Relaxed structures from a DFT study of these cases:
- a 2-atom Cu cluster on hydroxylated monoclinic HfO2(-111), with 2.3 terminal OH and 2.3 bridging OH per nm²
- a single Cu adatom on hydroxylated monoclinic HfO2(-111), with 2.3 terminal OH and 2.3 bridging OH per nm²
- a 3-atom Cu cluster on hydroxylated monoclinic HfO2(-111), with 2.3 terminal OH and 2.3 bridging OH per nm²
- a 4-atom Cu cluster on hydroxylated monoclinic HfO2(-111), with 2.3 terminal OH and 2.3 bridging OH per nm²
- a 5-atom Cu cluster on hydroxylated monoclinic HfO2(-111), with 2.3 terminal OH and 2.3 bridging OH per nm²
- a 6-atom Cu cluster on hydroxylated monoclinic HfO2(-111), with 2.3 terminal OH and 2.3 bridging OH per nm²

They can include metastable forms and reference structures, such as a clean host or a free molecule. Learned potentials proposed many of the starting structures, and made any amorphous part.

A slab (Cu6H12Hf36O78), relaxed in r2SCAN+rVV10 with the first 45 atoms held:
132
Lattice="11.8704 0 0 -4.9449 11.0328 0 0 0 29.8" pbc="T T F"
H 5.752 0.768 2.002
H 0.146 4.445 2.002
H 6.412 8.123 2.002
O 6.536 0.736 2.554
O 0.931 4.414 2.554
O 7.197 8.091 2.554
H 7.313 2.318 2.788
H 1.708 5.995 2.788
H -3.897 9.673 2.788
O 7.826 3.063 3.194
O 2.221 6.74 3.194
O -3.384 10.418 3.194
O 10.59 0.437 3.717
O 4.985 4.115 3.717
O -0.62 7.792 3.717
O 4.18 0.523 3.891
O -1.425 4.201 3.891
O 4.84 7.878 3.891
O 1.743 1.993 4.308
Hf 9.5 2.306 4.263
O 8.008 5.67 4.308
Hf 3.895 5.984 4.263
O 2.403 9.348 4.308
Hf -1.71 9.662 4.263
Hf 6.26 0.164 4.484
O 8.253 0.694 4.527
Hf 3.756 2.563 4.467
Hf 0.655 3.842 4.484
O 2.648 4.372 4.527
Hf -1.849 6.241 4.467
Hf 6.92 7.519 4.484
O -2.957 8.05 4.527
Hf 4.416 9.918 4.467
Hf 0.508 0.409 4.787
Hf 6.773 4.087 4.787
Hf 1.168 7.764 4.787
O 5.818 2.115 5.187
O 0.212 5.793 5.187
O 6.478 9.47 5.187
O -0.556 2.245 5.378
O 5.71 5.923 5.378
O 0.105 9.6 5.378
O 8.502 3.201 5.728
O 2.897 6.879 5.728
O -2.708 10.556 5.728
O 3.71 2.779 6.431
O -1.902 6.459 6.428
O 4.362 10.143 6.443
O 6.629 0.158 6.801
O 1.012 3.822 6.782
O 7.272 7.522 6.79
O 0.203 0.3 6.947
O 6.469 3.973 6.948
O 0.862 7.658 6.939
Hf 5.503 1.976 7.291
Hf -0.111 5.655 7.29
Hf 6.134 9.346 7.316
Hf 0.391 9.646 7.536
O 4.22 0.414 7.566
Hf -0.269 2.282 7.553
O -1.385 4.093 7.582
Hf 5.999 5.966 7.552
O 4.875 7.763 7.579
O 9.627 1.681 7.705
Hf 8.515 3.501 7.744
O 4.035 5.344 7.704
O -1.58 9.046 7.694
Hf -2.696 10.861 7.75
Hf 2.911 7.162 7.753
Hf 8.381 0.11 8.032
Hf 2.755 3.787 7.981
Hf -2.849 7.481 7.971
O 1.773 1.8 8.348
O 8.039 5.488 8.323
O 2.412 9.147 8.347
O 7.237 1.956 8.539
O 1.632 5.622 8.488
O -3.975 9.318 8.527
O -1.067 6.673 8.833
O 4.526 2.923 8.861
O 5.184 10.303 8.898
O -0.25 2.599 9.571
O 6.015 6.295 9.578
O 0.393 9.995 9.578
O 8.835 3.572 9.896
O 3.22 7.187 9.906
O -2.375 10.898 9.913
O 2.435 3.673 10.084
O -3.171 7.353 10.074
O 3.069 11.022 10.144
Hf 1.478 1.706 10.501
Hf 7.76 5.381 10.47
Hf 2.104 9.031 10.456
O 0 5.086 10.729
Hf 7.636 1.996 10.77
Hf 4.496 3.226 10.809
O 6.48 3.823 10.808
Hf 1.996 5.613 10.798
Hf -1.108 6.895 10.793
Hf -3.605 9.303 10.761
O 0.891 7.451 10.912
O 6.286 8.748 10.865
Hf 5.176 10.615 10.928
O 0.266 0.114 10.959
O 5.663 1.436 11.005
Hf -1.247 3.503 11.056
Hf 5.023 7.128 11.096
Hf -0.588 10.851 11.075
O 9.7 1.589 11.272
O 4.077 5.234 11.403
O -1.552 8.944 11.391
O 3.861 8.925 11.521
O 3.26 1.666 11.568
O -2.329 5.366 11.565
O 0.431 2.73 12.098
O 6.717 6.288 12.105
O 1.039 9.955 12.091
H 0.941 3.462 12.526
H 7.224 6.95 12.608
O 1.686 5.086 12.725
O 7.77 2.436 12.806
O -3.778 8.749 12.788
H 1.539 10.187 12.904
H 7.066 2.937 13.228
H 2.416 5.147 13.347
H -2.938 8.723 13.257
Cu 4.156 9.574 13.263
Cu 8.344 0.806 13.704
Cu 6.49 9.243 13.776
Cu 5.114 10.745 14.915
Cu 2.84 9.946 15.135
Cu 4.677 8.351 15.161

A slab (Cu6H12Hf36O78), relaxed in PBEsol with the first 45 atoms held:
132
Lattice="11.8704 0 0 -4.9449 11.0328 0 0 0 29.8" pbc="T T F"
H 5.752 0.768 2.002
H 0.146 4.445 2.002
H 6.412 8.123 2.002
O 6.536 0.736 2.554
O 0.931 4.414 2.554
O 7.197 8.091 2.554
H 7.313 2.318 2.788
H 1.708 5.995 2.788
H -3.897 9.673 2.788
O 7.826 3.063 3.194
O 2.221 6.74 3.194
O -3.384 10.418 3.194
O 10.59 0.437 3.717
O 4.985 4.115 3.717
O -0.62 7.792 3.717
O 4.18 0.523 3.891
O -1.425 4.201 3.891
O 4.84 7.878 3.891
O 1.743 1.993 4.308
Hf 9.5 2.306 4.263
O 8.008 5.67 4.308
Hf 3.895 5.984 4.263
O 2.403 9.348 4.308
Hf -1.71 9.662 4.263
Hf 6.26 0.164 4.484
O 8.253 0.694 4.527
Hf 3.756 2.563 4.467
Hf 0.655 3.842 4.484
O 2.648 4.372 4.527
Hf -1.849 6.241 4.467
Hf 6.92 7.519 4.484
O -2.957 8.05 4.527
Hf 4.416 9.918 4.467
Hf 0.508 0.409 4.787
Hf 6.773 4.087 4.787
Hf 1.168 7.764 4.787
O 5.818 2.115 5.187
O 0.212 5.793 5.187
O 6.478 9.47 5.187
O -0.556 2.245 5.378
O 5.71 5.923 5.378
O 0.105 9.6 5.378
O 8.502 3.201 5.728
O 2.897 6.879 5.728
O -2.708 10.556 5.728
O 3.697 2.778 6.435
O -1.899 6.462 6.436
O 4.375 10.152 6.43
O 6.611 0.158 6.804
O 1.019 3.839 6.799
O 7.282 7.508 6.779
O 0.208 0.3 6.943
O 6.475 3.984 6.935
O 0.87 7.655 6.949
Hf 5.473 1.982 7.308
Hf -0.11 5.656 7.287
Hf 6.158 9.328 7.283
Hf -0.259 2.29 7.54
Hf 6 5.968 7.531
O 4.214 0.407 7.607
O -1.386 4.094 7.578
O 4.874 7.773 7.553
Hf 0.393 9.648 7.588
O 9.639 1.683 7.708
Hf 8.509 3.499 7.735
O 4.026 5.372 7.707
Hf 2.902 7.183 7.74
O -1.583 9.03 7.696
Hf -2.7 10.836 7.762
Hf 8.363 0.121 7.985
Hf 2.78 3.796 8.016
Hf -2.852 7.48 7.998
O 8.032 5.479 8.34
O 2.449 9.165 8.331
O 1.762 1.791 8.357
O 7.243 1.963 8.506
O 1.627 5.638 8.538
O -3.986 9.292 8.515
O 4.537 2.984 8.852
O -1.068 6.644 8.859
O 5.2 10.294 8.86
O 6.045 6.366 9.544
O -0.269 2.617 9.568
O 0.403 9.896 9.612
O 8.812 3.55 9.892
O 3.212 7.223 9.896
O -2.413 10.855 9.921
O 8.054 0.01 10.085
O 2.412 3.685 10.109
O -3.194 7.345 10.109
Hf 1.466 1.668 10.469
Hf 7.748 5.389 10.471
Hf 2.131 9.043 10.475
O 5.64 1.39 10.782
Hf 7.598 1.964 10.752
Hf 2.017 5.635 10.77
Hf -1.106 6.895 10.814
Hf -3.556 9.309 10.829
Hf 5.156 10.576 10.808
O 0.21 0.129 10.917
Hf 4.504 3.218 10.89
O 6.523 3.81 10.903
O 0.022 5.086 10.878
Hf -1.289 3.499 11.02
Hf 5.008 7.19 11.015
O 0.933 7.441 11.027
O 6.321 8.774 10.961
Hf -0.611 10.852 11.177
O -1.496 8.874 11.307
O 3.262 1.646 11.378
O 9.638 1.601 11.428
O 4.071 5.311 11.353
O 3.938 9.028 11.538
O -2.352 5.337 11.553
O 6.58 6.263 12.126
O 1.247 10.05 12.091
O 0.376 2.778 12.151
H 0.963 3.558 12.416
H 1.733 10.804 12.506
H 6.254 5.496 12.643
O 7.251 1.683 12.81
O 1.961 4.97 12.805
O -3.592 9.086 12.88
H 7.402 8.959 13.279
H 8.026 1.72 13.398
Cu 3.572 3.846 13.403
Cu 5.416 2.253 13.455
H 1.323 5.282 13.468
Cu 1.018 1.562 13.626
Cu -2.685 10.624 13.636
Cu -0.306 10.834 13.847
Cu 3.264 1.635 14.086

A slab (Cu6H12Hf36O78), relaxed in rev-vdW-DF2 with the first 45 atoms held:
132
Lattice="11.8704 0 0 -4.9449 11.0328 0 0 0 29.8" pbc="T T F"
H 5.752 0.768 2.002
H 0.146 4.445 2.002
H 6.412 8.123 2.002
O 6.536 0.736 2.554
O 0.931 4.414 2.554
O 7.197 8.091 2.554
H 7.313 2.318 2.788
H 1.708 5.995 2.788
H -3.897 9.673 2.788
O 7.826 3.063 3.194
O 2.221 6.74 3.194
O -3.384 10.418 3.194
O 10.59 0.437 3.717
O 4.985 4.115 3.717
O -0.62 7.792 3.717
O 4.18 0.523 3.891
O -1.425 4.201 3.891
O 4.84 7.878 3.891
O 1.743 1.993 4.308
Hf 9.5 2.306 4.263
O 8.008 5.67 4.308
Hf 3.895 5.984 4.263
O 2.403 9.348 4.308
Hf -1.71 9.662 4.263
Hf 6.26 0.164 4.484
O 8.253 0.694 4.527
Hf 3.756 2.563 4.467
Hf 0.655 3.842 4.484
O 2.648 4.372 4.527
Hf -1.849 6.241 4.467
Hf 6.92 7.519 4.484
O -2.957 8.05 4.527
Hf 4.416 9.918 4.467
Hf 0.508 0.409 4.787
Hf 6.773 4.087 4.787
Hf 1.168 7.764 4.787
O 5.818 2.115 5.187
O 0.212 5.793 5.187
O 6.478 9.47 5.187
O -0.556 2.245 5.378
O 5.71 5.923 5.378
O 0.105 9.6 5.378
O 8.502 3.201 5.728
O 2.897 6.879 5.728
O -2.708 10.556 5.728
O 4.364 10.143 6.446
O 3.69 2.773 6.451
O -1.908 6.453 6.451
O 6.61 0.154 6.819
O 1.019 3.833 6.813
O 7.282 7.503 6.796
O 0.201 0.291 6.961
O 6.466 3.974 6.955
O 0.862 7.648 6.968
Hf 5.471 1.981 7.331
Hf -0.114 5.654 7.31
Hf 6.152 9.329 7.306
O 4.209 0.401 7.635
Hf -0.268 2.282 7.562
O -1.392 4.088 7.609
Hf 5.994 5.959 7.559
O 4.87 7.767 7.588
Hf 0.387 9.639 7.615
O 9.628 1.671 7.712
O 4.019 5.357 7.717
O -1.59 9.015 7.707
Hf 8.501 3.486 7.757
Hf 2.896 7.171 7.759
Hf -2.705 10.823 7.779
Hf 8.354 0.108 8.017
Hf 2.771 3.782 8.046
Hf -2.858 7.461 8.029
O 1.759 1.781 8.384
O 8.03 5.466 8.375
O 2.442 9.155 8.362
O 7.229 1.951 8.55
O 1.617 5.625 8.573
O -3.995 9.282 8.555
O 4.53 2.968 8.902
O -1.07 6.632 8.904
O 5.197 10.294 8.901
O -0.294 2.58 9.606
O 6.024 6.327 9.589
O 0.384 9.878 9.655
O 8.808 3.527 9.934
O 3.207 7.211 9.933
O -2.409 10.84 9.958
O 3.093 11.026 10.136
O 2.396 3.661 10.159
O -3.204 7.324 10.156
Hf 1.46 1.648 10.502
Hf 7.737 5.365 10.523
Hf 2.122 9.027 10.522
O 5.617 1.366 10.849
Hf 7.58 1.944 10.827
Hf 2.002 5.618 10.834
O 0.01 5.055 10.927
Hf -1.12 6.874 10.874
Hf -3.575 9.288 10.882
Hf 5.147 10.558 10.865
O 0.209 0.108 10.986
Hf 4.479 3.195 10.95
O 6.504 3.791 10.963
O 6.303 8.746 10.969
Hf -1.297 3.467 11.085
Hf 4.993 7.164 11.074
O 0.915 7.426 11.07
Hf -0.623 10.826 11.247
O 4.06 5.281 11.403
O -1.516 8.856 11.389
O 3.225 1.622 11.492
O 9.627 1.575 11.503
O -2.369 5.31 11.634
O 3.923 9.009 11.618
O 0.38 2.707 12.204
O 6.586 6.265 12.198
O 1.224 10.009 12.153
H 0.965 3.455 12.503
H 1.721 10.706 12.634
H 6.308 5.529 12.779
O 7.24 1.71 12.901
O 1.961 5.064 12.893
O -3.654 9.061 12.943
H 7.346 8.881 13.336
H 8.011 1.754 13.492
Cu 3.563 3.894 13.538
H 1.254 5.311 13.513
Cu 5.378 2.277 13.6
Cu -2.775 10.605 13.799
Cu 0.868 1.527 13.931
Cu -0.388 10.838 13.991
Cu 3.175 1.671 14.252

A slab (Cu6H12Hf36O78), relaxed in PBEsol with the first 45 atoms held:
132
Lattice="11.8704 0 0 -4.9449 11.0328 0 0 0 29.8" pbc="T T F"
H 5.752 0.768 2.002
H 0.146 4.445 2.002
H 6.412 8.123 2.002
O 6.536 0.736 2.554
O 0.931 4.414 2.554
O 7.197 8.091 2.554
H 7.313 2.318 2.788
H 1.708 5.995 2.788
H -3.897 9.673 2.788
O 7.826 3.063 3.194
O 2.221 6.74 3.194
O -3.384 10.418 3.194
O 10.59 0.437 3.717
O 4.985 4.115 3.717
O -0.62 7.792 3.717
O 4.18 0.523 3.891
O -1.425 4.201 3.891
O 4.84 7.878 3.891
O 1.743 1.993 4.308
Hf 9.5 2.306 4.263
O 8.008 5.67 4.308
Hf 3.895 5.984 4.263
O 2.403 9.348 4.308
Hf -1.71 9.662 4.263
Hf 6.26 0.164 4.484
O 8.253 0.694 4.527
Hf 3.756 2.563 4.467
Hf 0.655 3.842 4.484
O 2.648 4.372 4.527
Hf -1.849 6.241 4.467
Hf 6.92 7.519 4.484
O -2.957 8.05 4.527
Hf 4.416 9.918 4.467
Hf 0.508 0.409 4.787
Hf 6.773 4.087 4.787
Hf 1.168 7.764 4.787
O 5.818 2.115 5.187
O 0.212 5.793 5.187
O 6.478 9.47 5.187
O -0.556 2.245 5.378
O 5.71 5.923 5.378
O 0.105 9.6 5.378
O 8.502 3.201 5.728
O 2.897 6.879 5.728
O -2.708 10.556 5.728
O 3.699 2.78 6.428
O -1.893 6.473 6.437
O 4.376 10.159 6.431
O 6.613 0.156 6.804
O 1.019 3.846 6.793
O 7.287 7.513 6.782
O 0.202 0.295 6.941
O 6.474 3.983 6.938
O 0.87 7.657 6.95
Hf 5.479 1.98 7.302
Hf -0.11 5.656 7.286
Hf 6.156 9.329 7.283
Hf -0.267 2.293 7.53
Hf 6.002 5.971 7.533
O 4.869 7.772 7.527
O 4.213 0.403 7.594
O -1.391 4.093 7.552
Hf 0.395 9.648 7.589
O 9.64 1.678 7.716
Hf 8.51 3.496 7.742
O 4.031 5.373 7.727
Hf 2.902 7.189 7.744
O -1.58 9.027 7.71
Hf -2.7 10.836 7.756
Hf 8.359 0.118 7.995
Hf 2.778 3.799 8.002
Hf -2.851 7.477 8.004
O 1.746 1.794 8.332
O 8.041 5.478 8.337
O 2.445 9.168 8.336
O 7.243 1.96 8.51
O 1.623 5.644 8.545
O -3.985 9.297 8.525
O 4.513 2.944 8.839
O -1.068 6.619 8.872
O 5.188 10.27 8.869
O 6.074 6.441 9.528
O -0.278 2.652 9.561
O 0.419 9.922 9.614
O 8.854 3.54 9.903
O 3.211 7.247 9.899
O -2.393 10.869 9.918
O 8.044 0.023 10.099
O 2.411 3.692 10.086
O -3.19 7.35 10.115
Hf 1.441 1.683 10.437
Hf 7.764 5.392 10.463
Hf 2.131 9.049 10.494
O 6.488 3.834 10.687
Hf 7.613 1.998 10.76
Hf 2.025 5.631 10.769
Hf -1.099 6.885 10.824
Hf -3.548 9.323 10.823
Hf 5.153 10.576 10.814
O 0.216 0.126 10.876
O 5.648 1.424 10.868
Hf 4.497 3.25 10.861
O 0.047 5.075 10.982
Hf 5.025 7.2 11.013
O 0.939 7.429 11.024
O 6.34 8.784 11.038
Hf -1.257 3.475 11.073
Hf -0.608 10.898 11.15
O 4.077 5.317 11.29
O -1.514 8.858 11.323
O 9.65 1.557 11.429
O 3.213 1.692 11.422
O -2.34 5.332 11.553
O 3.933 9.03 11.555
O 0.42 2.637 12.107
O 6.57 6.212 12.109
O 1.159 10.037 12.068
H 1.023 3.318 12.494
H 6.227 5.446 12.628
O 7.512 2.489 12.807
O 2.085 4.987 12.842
O -3.515 9.397 12.905
H 1.129 9.866 13.021
H 8.178 2.086 13.389
H 7.518 9.577 13.362
Cu 3.893 1.538 13.486
Cu 5.77 2.998 13.466
Cu 3.672 4.019 13.482
H 1.354 5.171 13.454
Cu -1.985 10.425 13.51
Cu 4.325 2.776 15.44
Cu 3.761 0.516 15.52

A slab (Cu6H12Hf36O78), relaxed in rev-vdW-DF2 with the first 45 atoms held:
132
Lattice="11.8704 0 0 -4.9449 11.0328 0 0 0 29.8" pbc="T T F"
H 5.752 0.768 2.002
H 0.146 4.445 2.002
H 6.412 8.123 2.002
O 6.536 0.736 2.554
O 0.931 4.414 2.554
O 7.197 8.091 2.554
H 7.313 2.318 2.788
H 1.708 5.995 2.788
H -3.897 9.673 2.788
O 7.826 3.063 3.194
O 2.221 6.74 3.194
O -3.384 10.418 3.194
O 10.59 0.437 3.717
O 4.985 4.115 3.717
O -0.62 7.792 3.717
O 4.18 0.523 3.891
O -1.425 4.201 3.891
O 4.84 7.878 3.891
O 1.743 1.993 4.308
Hf 9.5 2.306 4.263
O 8.008 5.67 4.308
Hf 3.895 5.984 4.263
O 2.403 9.348 4.308
Hf -1.71 9.662 4.263
Hf 6.26 0.164 4.484
O 8.253 0.694 4.527
Hf 3.756 2.563 4.467
Hf 0.655 3.842 4.484
O 2.648 4.372 4.527
Hf -1.849 6.241 4.467
Hf 6.92 7.519 4.484
O -2.957 8.05 4.527
Hf 4.416 9.918 4.467
Hf 0.508 0.409 4.787
Hf 6.773 4.087 4.787
Hf 1.168 7.764 4.787
O 5.818 2.115 5.187
O 0.212 5.793 5.187
O 6.478 9.47 5.187
O -0.556 2.245 5.378
O 5.71 5.923 5.378
O 0.105 9.6 5.378
O 8.502 3.201 5.728
O 2.897 6.879 5.728
O -2.708 10.556 5.728
O 3.695 2.778 6.445
O 4.369 10.153 6.446
O -1.899 6.467 6.452
O 6.617 0.155 6.819
O 1.023 3.843 6.809
O 7.291 7.509 6.797
O 0.199 0.292 6.96
O 6.47 3.978 6.957
O 0.866 7.653 6.968
Hf 5.479 1.982 7.324
Hf -0.109 5.659 7.309
Hf 6.156 9.332 7.305
O 4.212 0.402 7.62
Hf -0.268 2.289 7.557
O -1.391 4.091 7.582
Hf 6.001 5.966 7.559
O 4.869 7.77 7.557
Hf 0.394 9.644 7.619
O 9.636 1.67 7.726
O 4.028 5.363 7.739
O -1.581 9.018 7.723
Hf 8.509 3.489 7.761
Hf 2.9 7.182 7.763
Hf -2.701 10.829 7.776
Hf 8.356 0.107 8.024
Hf 2.773 3.788 8.034
Hf -2.852 7.465 8.033
O 1.75 1.788 8.366
O 8.042 5.47 8.37
O 2.444 9.162 8.368
O 7.237 1.954 8.553
O 1.618 5.638 8.582
O -3.989 9.29 8.561
O 4.518 2.937 8.885
O -1.061 6.615 8.914
O 5.192 10.269 8.909
O -0.288 2.63 9.605
O 6.059 6.41 9.572
O 0.41 9.914 9.659
O 8.858 3.531 9.941
O 3.213 7.24 9.935
O -2.389 10.857 9.958
O 8.038 0.009 10.146
O 2.405 3.682 10.135
O -3.191 7.337 10.159
Hf 1.443 1.671 10.485
Hf 7.764 5.381 10.513
Hf 2.128 9.045 10.545
Hf 7.611 1.985 10.82
O 6.486 3.823 10.758
Hf 2.023 5.622 10.833
O 0.219 0.111 10.943
O 5.646 1.406 10.931
Hf 4.491 3.233 10.918
Hf -1.101 6.875 10.881
Hf -3.554 9.307 10.879
Hf 5.152 10.562 10.87
O 0.044 5.058 11.019
Hf -1.262 3.459 11.134
Hf 5.018 7.182 11.072
O 0.937 7.425 11.094
O 6.333 8.764 11.056
Hf -0.618 10.884 11.225
O 4.077 5.298 11.355
O -1.51 8.851 11.389
O 9.649 1.538 11.492
O 3.205 1.68 11.491
O -2.347 5.318 11.632
O 3.926 9.013 11.634
O 0.413 2.61 12.182
O 6.593 6.23 12.18
O 1.168 10.035 12.151
H 1.009 3.263 12.612
H 6.3 5.492 12.758
O 7.53 2.487 12.882
O 2.081 5.033 12.929
O -3.543 9.313 12.972
H 1.134 9.767 13.082
H 7.482 9.41 13.441
H 8.191 2.073 13.461
H 1.337 5.216 13.525
Cu 5.775 2.991 13.588
Cu 3.654 4.009 13.615
Cu -2.041 10.408 13.637
Cu 3.919 1.489 13.663
Cu 4.304 2.787 15.621
Cu 3.589 0.53 15.745
